Relaxed structures: amorphous Ag17Ga13Se70

A learned potential made each cell by melting and quenching, and DFT then relaxed it at 0 K.

A cell of the glass, with its volume free (Ag17Ga13Se70), relaxed in r2SCAN+rVV10:
100
Lattice="13.7637 0 0 0 13.7637 0 0 0 13.7637" pbc="T T T"
Se 4.564 13.34 0.042
Ag 7.308 8.685 0.073
Ag 7.203 1.664 0.336
Ga 5.687 5.233 0.442
Se 0.422 7.63 0.475
Ag 11.622 8.425 0.775
Se 13.122 2.648 0.924
Ag 0.392 5.088 0.913
Se 1.076 1.048 1.111
Se 11.243 5.796 1.414
Se 9.201 2.463 1.602
Ag 12.393 13.344 1.577
Se 9.099 6.172 2.369
Se 7.595 9.883 2.45
Se 4.318 8.286 2.64
Se 5.688 4.625 2.787
Se 2.167 9.271 2.806
Se 13.321 11.303 2.91
Ga 8.047 4.074 2.957
Se 5.387 10.448 2.995
Se 11.618 9.54 3.221
Se 1.609 4.714 3.429
Se 3.364 13.124 3.413
Ag 12.906 5.727 3.486
Ga 9.742 1.337 3.626
Se 12.072 1.017 3.914
Se 6.571 13.227 3.934
Se 8.934 12.858 4.03
Se 8.035 8.326 4.219
Se 1.336 2.58 4.362
Se 3.61 1.473 4.466
Ag 4.554 6.566 4.612
Se 12.465 7.993 4.681
Ga 12.652 12.616 4.873
Se 8.462 2.82 5.073
Se 1.879 9.599 5.198
Ga 2.349 11.917 5.308
Se 7.861 9.972 5.976
Ga 6.357 11.958 5.964
Se 12.063 4.841 6.187
Se 6.224 5.104 6.233
Se 2.508 6.005 6.178
Se 11.215 11.214 6.207
Se 0.707 13.343 6.284
Ga 9.664 13.026 6.482
Ga 10.284 3.266 6.607
Ag 2.309 3.521 6.777
Se 8.161 6.31 6.834
Ga 4.144 0.803 6.925
Se 4.182 12.128 6.98
Se 11.088 1.061 7.227
Se 4.683 8.521 7.424
Se 13.431 3.53 7.606
Ga 7.047 8.297 7.617
Se 7.731 12.63 7.816
Se 6.179 1.714 7.878
Se 1.174 10.026 8.056
Se 5.28 4.027 8.182
Se 3.557 6.606 8.239
Se 2.238 1.35 8.298
Ag 13.006 11.73 8.265
Se 0.427 7.903 8.524
Se 9.294 3.829 8.723
Se 11.847 7.714 8.895
Ag 10.866 10.03 9.077
Se 9.695 1.581 9.522
Se 8.279 9.201 9.54
Se 0.125 4.852 9.593
Se 11.08 12.38 10.005
Se 3.317 2.388 10.17
Ag 11.375 4.695 10.209
Se 5.601 10.77 10.196
Se 3.783 12.444 10.234
Ag 5.792 0.775 10.324
Se 8.934 7.028 10.294
Ag 6.616 3.815 10.562
Se 4.452 8.879 10.807
Se 13.385 1.245 10.919
Ga 1.145 3.103 11.035
Se 6.906 6.334 11.251
Se 0.477 9.937 11.356
Ag 11.199 8.177 11.535
Se 8.61 2.374 11.638
Se 0.012 7.621 11.923
Ag 7.603 10.846 12.067
Ga 11.198 11.783 12.282
Se 10.395 3.791 12.432
Se 3.015 12.019 12.36
Se 6.553 13.402 12.585
Ag 0.825 13.458 12.613
Ga 11.875 1.854 12.697
Se 5.414 3.171 12.918
Se 2.101 4.144 12.973
Se 3.944 6.599 13.147
Se 9.835 9.864 13.081
Se 13.363 11.064 13.222
Se 4.718 8.861 13.256
Ag 3.248 1.942 13.583
Se 7.868 6.139 13.605
Se 10.571 13.737 13.559

A cell of the glass, with its volume free (Ag17Ga13Se70), relaxed in r2SCAN+rVV10:
100
Lattice="13.5988 0 0 0 13.5988 0 0 0 13.5988" pbc="T T T"
Se 9.561 2.728 0.047
Ga 3.942 5.96 0.043
Se 1.694 5.063 0.173
Se 4.239 2.361 0.511
Se 10.957 5.394 0.51
Se 4.505 10.581 0.79
Se 2.46 13 0.991
Se 0.757 1.153 1.135
Ag 7.21 5.397 1.177
Se 1.439 9.207 1.198
Ag 11.291 11.335 1.157
Se 6.893 0.598 1.7
Se 8.541 7.67 1.936
Ag 12.612 4.523 2.182
Se 4.545 6.768 2.255
Se 0.011 7.503 2.259
Ga 3.55 8.994 2.341
Se 10.704 1.49 2.597
Ag 6.603 11.202 2.594
Se 4.399 2.904 2.816
Se 9.207 11.691 2.842
Se 7.309 3.75 3.147
Ag 2.81 5.049 3.194
Se 13.247 11.41 3.205
Ga 8.649 0.437 3.361
Se 0.863 1.381 3.516
Se 10.274 3.607 3.542
Se 7.138 8.603 3.516
Ag 3.493 0.519 3.645
Ag 11.876 9.192 3.765
Se 0.69 3.729 3.869
Se 10.637 6.922 4.228
Se 1.231 7.009 4.153
Se 4.74 11.975 4.301
Se 3.5 9.939 4.575
Ag 12.369 13.356 4.664
Se 6.855 5.05 4.933
Ga 1.078 10.599 4.96
Se 10.138 11.039 4.989
Se 8.093 1.162 5.616
Ag 8.833 8.231 5.57
Ga 10.054 2.711 5.839
Se 11.719 5.786 6.021
Se 3.509 4.704 6.094
Se 13.499 8.827 6.151
Ag 5.676 3.02 6.25
Se 4.231 6.941 6.397
Se 1.298 12.474 6.383
Se 11.92 1.446 6.583
Ag 10.097 13.132 6.576
Se 1.901 1.913 6.947
Se 9.793 4.833 7.066
Se 6.827 8.282 7.246
Se 11.911 10.428 7.182
Ag 8.236 10.674 7.198
Se 4.107 1.091 7.256
Se 6.153 12.255 7.479
Se 2.669 7.819 7.837
Se 10.175 9.014 7.802
Se 4.417 10.535 7.856
Ga 2.283 3.986 8.065
Se 2.389 11.605 8.308
Se 7.194 3.585 8.404
Se 0.162 5.032 8.402
Se 12.739 3.055 9.192
Se 7.594 7.376 9.292
Se 6.198 5.504 9.461
Ga 3.987 1.479 9.671
Ag 10.282 4.093 9.652
Se 9.121 12.403 9.662
Se 9.727 1.146 9.85
Se 12.944 8.073 9.807
Ga 6.633 12.428 9.816
Se 3.609 3.868 10.062
Ag 2.456 6.543 10.061
Ga 7.686 2.324 10.407
Se 11.075 6.698 10.373
Se 12.355 11.909 10.568
Se 1.923 0.744 10.715
Se 6.067 10.443 10.969
Se 5.892 0.811 11.065
Se 1.777 10.41 11.345
Ga 12.909 9.76 11.517
Se 13.023 3.26 11.583
Se 9.621 11.068 11.698
Se 8.628 4.084 11.759
Se 4.33 7.462 11.828
Ag 11.26 1.399 12.092
Ga 12.251 5.507 12.157
Se 0.803 6.639 12.164
Ag 2.061 2.856 12.299
Ag 9.67 7.797 12.341
Ga 1.595 12.624 12.366
Se 12.726 12.912 12.728
Se 7.485 11.09 12.75
Ga 3.145 9.222 12.906
Se 5.513 4.146 13.184
Se 11.7 9.144 13.448
Se 8.437 0.553 13.494
Se 7.364 7.663 13.459

A cell of the glass, with its volume free (Ag17Ga13Se70), relaxed in r2SCAN+rVV10:
100
Lattice="13.762 0 0 0 13.762 0 0 0 13.762" pbc="T T T"
Se 6.515 5.333 0.005
Ga 4.517 11.102 0.008
Se 12.852 8.67 0.23
Se 12.56 12.054 0.248
Se 2.773 6.644 0.277
Se 2.161 10.596 0.304
Se 9.593 6.999 0.5
Se 12.84 0.546 0.981
Se 13.01 4.826 1.217
Se 1.312 0.749 1.571
Se 6.222 2.904 1.772
Se 6.089 10.882 1.799
Se 5.605 8.597 1.911
Se 9.104 13.315 2.298
Se 10.273 3.188 2.408
Ga 12.443 8.763 2.625
Se 10.058 9.48 2.715
Ga 2.236 10.201 2.711
Se 5.847 0.722 2.791
Se 4.258 4.131 2.853
Ag 10.215 5.876 2.861
Ga 8.148 3.727 3.084
Se 10.61 11.828 3.299
Se 3.341 12.231 3.436
Se 3.805 8.461 3.496
Se 7.369 6.092 3.669
Se 2.058 5.447 3.832
Se 0.123 10.254 3.808
Se 1.489 13.633 3.803
Ag 10.762 1.048 3.908
Se 12.475 6.672 3.863
Se 1.375 3.227 4.487
Ga 5.628 4.677 4.76
Se 5.405 0.873 5.079
Ag 9.225 9.125 5.171
Ag 8.868 12.75 5.165
Se 12.963 3.485 5.402
Ag 4.059 10.282 5.41
Se 7.776 3.524 5.499
Se 6.451 11.707 5.539
Ag 8.936 6.257 5.639
Se 11.976 8.132 5.785
Se 12.35 0.381 5.867
Ga 2.601 6.089 6.105
Se 12.03 11.793 6.186
Se 7.872 1.235 6.32
Ag 3.544 2.397 6.307
Se 6.882 9.456 6.332
Ag 0.567 9.21 6.525
Se 4.52 4.862 6.826
Se 2.932 8.331 6.807
Se 10.711 6.824 7.326
Se 9.966 11.732 7.406
Se 3.514 11.878 7.352
Se 0.68 5.939 7.646
Se 13.361 3.811 7.679
Se 9.97 1.939 7.764
Ag 5.731 13.325 7.751
Ag 9.781 9.179 8.036
Se 13.38 11.054 8.149
Ag 1.262 12.997 8.134
Se 2.009 1.598 8.251
Se 6.723 6.672 8.657
Ga 6.676 10.126 8.678
Se 5.438 1.959 8.758
Se 8.816 3.558 9.038
Se 4.312 10.649 9.285
Ag 2.545 5.517 9.474
Ag 3.25 8.24 9.508
Se 7.574 12.249 9.464
Ag 10.08 13.549 9.486
Se 7.883 8.365 9.848
Se 12.765 13.678 9.985
Ga 3.477 1.632 10.119
Se 7.338 2.224 10.301
Se 4.972 6.341 10.261
Se 0.986 10.787 10.656
Se 10.839 10.432 10.773
Se 0.937 8.416 10.86
Se 13.363 1.895 11.035
Se 0.3 5.152 11.23
Se 11.826 5.917 11.318
Se 3.178 13.38 11.362
Se 3.388 3.645 11.463
Ag 6.04 4.019 11.602
Ga 12.697 11.771 11.594
Ga 7.29 11.5 11.744
Se 9.783 1.011 11.913
Se 5.448 9.911 11.941
Se 11.32 2.668 12.104
Se 9.335 10.472 12.61
Se 8.683 5.232 12.922
Ag 5.18 7.452 12.92
Se 6.87 13.54 13.035
Ga 1.448 8.396 13.246
Se 4.476 13.592 13.336
Se 2.355 2.846 13.49
Ga 1.136 4.914 13.556
Ga 11.87 6.44 13.658
Ag 9.947 12.813 13.667

A cell of the glass, with its volume free (Ag17Ga13Se70), relaxed in r2SCAN+rVV10:
100
Lattice="13.5938 0 0 0 13.5938 0 0 0 13.5938" pbc="T T T"
Ag 13.058 2.4 0.046
Se 2.765 5.497 0.064
Se 7.266 10.089 0.224
Ga 9.016 1.864 0.312
Ga 4.84 10.65 0.821
Se 3.835 8.509 0.857
Se 1.935 2.691 1.045
Ag 7.354 7.467 0.958
Ga 3.981 0.063 1.087
Se 10.557 11.969 1.211
Se 5.202 2.156 1.335
Se 1.596 0.306 1.373
Se 0.724 10.524 1.357
Se 10.99 2.458 1.576
Se 8.635 5.186 1.685
Ag 11.388 5.432 1.84
Se 7.339 1.214 2.02
Se 8.43 11.334 2.009
Se 0.597 6.363 2.06
Ga 1.772 8.541 2.207
Ga 12.281 10.844 2.619
Se 5.257 5.389 2.664
Se 4.541 12.041 2.822
Ag 11.826 0.559 2.985
Se 5.909 7.606 3.232
Se 11.459 8.687 3.273
Ag 8.662 2.963 3.371
Ag 1.878 12.161 3.38
Ag 9.025 9.512 3.807
Se 0.236 2.86 3.928
Ga 1.406 5.016 3.866
Se 8 7.152 4.339
Se 3.807 4.89 4.413
Se 2.708 8.371 4.443
Se 12.96 12.398 4.392
Se 10.863 5.731 4.477
Ag 6.471 12.848 4.495
Se 9.074 0.121 4.988
Se 3.547 1.936 5.034
Se 5.816 1.662 5.25
Se 10.074 3.691 5.348
Se 12.527 8.866 5.443
Se 6.293 10.384 5.408
Se 2.184 10.457 5.368
Se 9.636 11.463 5.705
Se 12.554 3.034 5.913
Se 1.171 5.883 6.237
Ga 12.374 6.568 6.19
Se 2.403 0.159 6.284
Ga 4.263 10.762 6.588
Se 7.657 7.106 6.722
Ag 11.902 11.727 6.885
Se 8.872 1.136 7.04
Ga 7.78 10.762 7.28
Se 1.127 3.772 7.431
Ag 6.353 0.552 7.546
Se 9.111 8.739 7.592
Se 4.026 8.629 7.841
Se 3.99 12.828 7.805
Se 0.156 9.092 8.134
Se 0.61 11.495 8.105
Se 11.66 6.31 8.492
Se 4.393 2.571 8.62
Se 7.627 4.32 8.622
Se 11.129 2.945 8.717
Se 5.3 4.708 8.835
Ag 11.606 0.461 8.949
Se 0.741 0.812 9.002
Ga 13.055 4.432 9.1
Se 6.845 12.013 9.059
Se 10.546 11.76 9.228
Se 5.963 8.421 9.267
Ga 2.103 8.487 9.455
Se 2.306 6.181 9.734
Ag 11.937 8.508 10.014
Ag 8.191 6.292 10.124
Se 8.118 2.412 10.364
Ga 0.452 11.347 10.517
Se 4.223 1.584 10.778
Se 10.154 3.511 10.839
Se 9.347 8.449 10.85
Se 11.703 10.948 11.125
Ag 7.957 10.844 11.166
Se 0.877 0.096 11.274
Se 13.492 4.036 11.441
Se 1.976 9.784 11.439
Se 5.15 8.553 11.492
Ga 1.235 6.027 11.831
Ag 2.223 2.733 11.904
Se 8.999 0.356 12.051
Se 4.506 4.846 12.138
Se 12.312 0.23 12.237
Se 6.186 6.555 12.243
Ag 6.055 2.529 12.377
Se 13.287 7.834 12.367
Ag 6.675 13.139 12.393
Se 4.317 12.308 12.691
Se 11.446 6.319 12.909
Se 8.277 4.113 13.185
Se 9.857 8.042 13.166

A cell of the glass, with its volume free (Ag17Ga13Se70), relaxed in r2SCAN+rVV10:
100
Lattice="13.5759 0 0 0 13.5759 0 0 0 13.5759" pbc="T T T"
Se 3.52 1.549 0.117
Se 12.286 12.007 0.513
Se 11.256 5.346 0.65
Se 8.112 10.764 0.75
Se 10.535 1.351 0.887
Ga 5.644 2.474 1.042
Ga 12.238 3.091 1.069
Se 0.698 8.84 1.168
Se 7.473 6.911 1.63
Ga 5.159 5.872 1.715
Se 1.43 5.378 1.834
Se 7.21 0.825 1.85
Ag 6.203 9.313 1.857
Se 8.805 2.542 2.007
Ga 12.243 10.122 2.087
Se 9.737 11.053 2.445
Se 4.124 7.862 2.503
Se 1.468 13.386 2.676
Se 5.139 11.639 2.773
Se 2.958 1.718 2.887
Se 5.17 3.871 2.984
Se 11.859 7.871 3.187
Se 12.726 2.811 3.436
Ga 1.457 3.584 3.372
Ag 1.706 7.343 3.485
Ag 12.726 0.236 3.832
Se 8.021 6.169 3.805
Ga 2.993 11.839 3.943
Se 12.86 11.202 4.165
Ga 9.758 7.743 4.295
Se 8.772 9.966 4.365
Se 10.211 0.088 4.63
Se 1.873 9.736 4.691
Se 6.54 12.175 4.802
Se 5.591 8.156 4.947
Se 5.339 0.562 5.033
Se 8.858 3.591 5.231
Se 11.681 4.975 5.365
Se 1.969 4.308 5.637
Se 0.429 6.05 5.589
Ag 12.051 9.119 5.592
Se 3.335 13.172 5.977
Se 3.642 8.894 6.146
Ag 10.258 11.432 6.219
Se 9.814 1.636 6.327
Se 10.729 6.871 6.496
Ag 5.915 5.933 6.605
Se 7.295 8.677 6.8
Se 0.583 1.757 7.085
Se 12.886 13.365 7.051
Ag 4.477 11.217 7.193
Se 7.811 4.348 7.26
Se 0.815 11.56 7.306
Se 8.009 12.441 7.342
Ag 11.862 3.1 7.472
Se 3.96 2.596 7.909
Se 3.694 6.274 7.939
Se 6.039 1.046 8.145
Se 11.564 10.067 8.064
Se 6.847 10.569 8.159
Ag 8.845 6.543 8.311
Se 13.541 4.401 9.193
Se 9.801 8.889 9.164
Ag 11.663 13.031 9.279
Se 3.958 4.372 9.411
Se 2.082 1.268 9.578
Se 7.458 1.926 9.708
Ag 3.924 8.099 9.702
Se 3.543 10.861 9.661
Ga 1.247 11.546 9.675
Se 10.853 1.975 9.824
Se 13.47 6.684 9.832
Se 6.761 6.899 9.924
Ag 6.556 4.317 10.3
Ag 10.877 7.07 10.693
Se 0.486 13.444 10.85
Se 0.176 9.754 10.954
Se 10.192 11.886 10.973
Ga 12.338 3.352 11.078
Se 4.012 1.15 11.224
Se 6.677 12.144 11.354
Ga 4.268 12.296 11.454
Ag 8.631 9.926 11.58
Ag 9.876 0.713 12.045
Se 7.168 0.778 11.956
Se 10.527 4.762 12.012
Se 0.927 6.254 11.953
Se 7.238 7.818 12.062
Ga 11.819 10.647 12.207
Se 3.322 7.833 12.267
Se 5.359 9.281 12.579
Ga 1.819 9.691 12.761
Se 0.192 2.598 12.893
Se 4.833 5.387 12.927
Se 6.753 3.948 13.041
Se 10.935 8.524 13.008
Ag 2.536 4.062 13.374
Ga 12.886 7.201 13.543
Se 3.231 11.478 13.49
Ag 1.066 13.112 13.495

A cell of the glass, with its volume free (Ag17Ga13Se70), relaxed in r2SCAN+rVV10:
100
Lattice="13.7296 0 0 0 13.7296 0 0 0 13.7296" pbc="T T T"
Se 1.563 7.523 0.128
Se 8.915 13.612 0.057
Se 5.686 1.876 0.265
Ag 8.869 6.749 0.534
Ga 6.908 3.951 0.61
Ga 1.397 5.203 0.65
Se 0.459 13.472 0.741
Se 5.004 5.554 0.945
Ag 10.553 1.726 1.018
Se 12.745 5.059 1.054
Se 13.097 2.647 1.302
Se 6.947 10.481 1.294
Ag 6.696 13.12 1.315
Ga 3.612 2.06 1.512
Ag 9.57 11.043 1.752
Se 8.997 4.088 1.853
Se 6.197 7.308 1.913
Se 4.102 9.506 1.918
Se 2.721 11.465 1.87
Se 11.352 13.072 1.995
Se 12.167 8.162 2.173
Se 2.915 4.292 2.366
Se 2.306 8.024 2.358
Se 9.812 8.084 2.451
Se 0.552 2.836 3.336
Se 12.645 10.148 3.304
Se 9.288 2.395 3.6
Ag 1.108 0.277 3.749
Se 3.695 1.125 3.737
Se 5.729 13.62 3.69
Se 8.579 11.794 4.045
Se 2.241 11.567 4.186
Se 12.242 13.278 4.168
Ag 6.88 6.431 4.288
Se 9.519 6.585 4.45
Se 6.044 3.895 4.569
Se 7.096 10.132 4.944
Se 2.173 9.174 5.003
Ag 11.551 2.001 5.058
Ag 4.764 11.563 5.071
Ga 13.449 9.087 5.312
Ga 8.159 3.265 5.564
Se 1.881 6.513 5.552
Ag 10.071 13.262 5.642
Se 13.27 6.764 5.894
Se 5.144 7.547 5.938
Se 10.425 8.257 5.886
Ag 6.57 13.448 6.183
Se 2.607 3.244 6.496
Se 0.403 0.11 6.581
Ga 4.904 4.006 6.635
Se 8.55 1.247 6.793
Se 8.868 5.173 6.845
Ga 8.575 9.474 6.801
Ag 3.959 1.05 6.965
Se 12.395 3.216 7.23
Se 12.45 10.441 7.157
Ag 4.805 9.751 7.295
Se 3.783 12.364 7.452
Se 1.391 11.953 7.558
Ga 2.582 6.701 7.848
Se 9.482 11.499 7.841
Se 4.993 6.17 7.894
Se 5.844 2.436 8.259
Ga 10.51 4.228 8.337
Se 2.368 9.071 8.319
Ga 13.07 1.259 8.468
Se 7.389 12.34 8.533
Ga 2.379 3.293 8.886
Se 7.854 8.519 8.906
Se 12.736 8.922 8.921
Se 1.06 5.387 9.197
Se 6.333 10.232 9.429
Se 8.88 2.857 9.578
Se 11.652 13.417 9.596
Se 1.242 1.466 9.901
Se 4.541 3.393 10.042
Se 10.955 5.888 10.083
Se 1.822 9.26 10.639
Se 11.174 9.636 10.613
Ag 1.5 12.291 10.584
Se 4.178 12.556 10.623
Ga 10.098 1.1 10.694
Ga 9.672 4.33 11.365
Se 1.937 6.199 11.364
Ag 4.681 1.17 11.587
Se 8.115 13.724 11.583
Se 4.003 9.133 11.66
Ag 13.656 2.586 11.873
Se 13.208 13.099 12.245
Se 11.139 2.597 12.328
Se 12.563 8.728 12.272
Se 2.104 4.006 12.402
Ag 12.331 6.109 12.395
Se 7.785 5.323 12.475
Se 4.249 11.258 12.607
Se 7.278 10.19 12.735
Ag 10.952 11.96 12.885
Se 9.633 9.681 13.02
Se 2.38 0.876 13.54
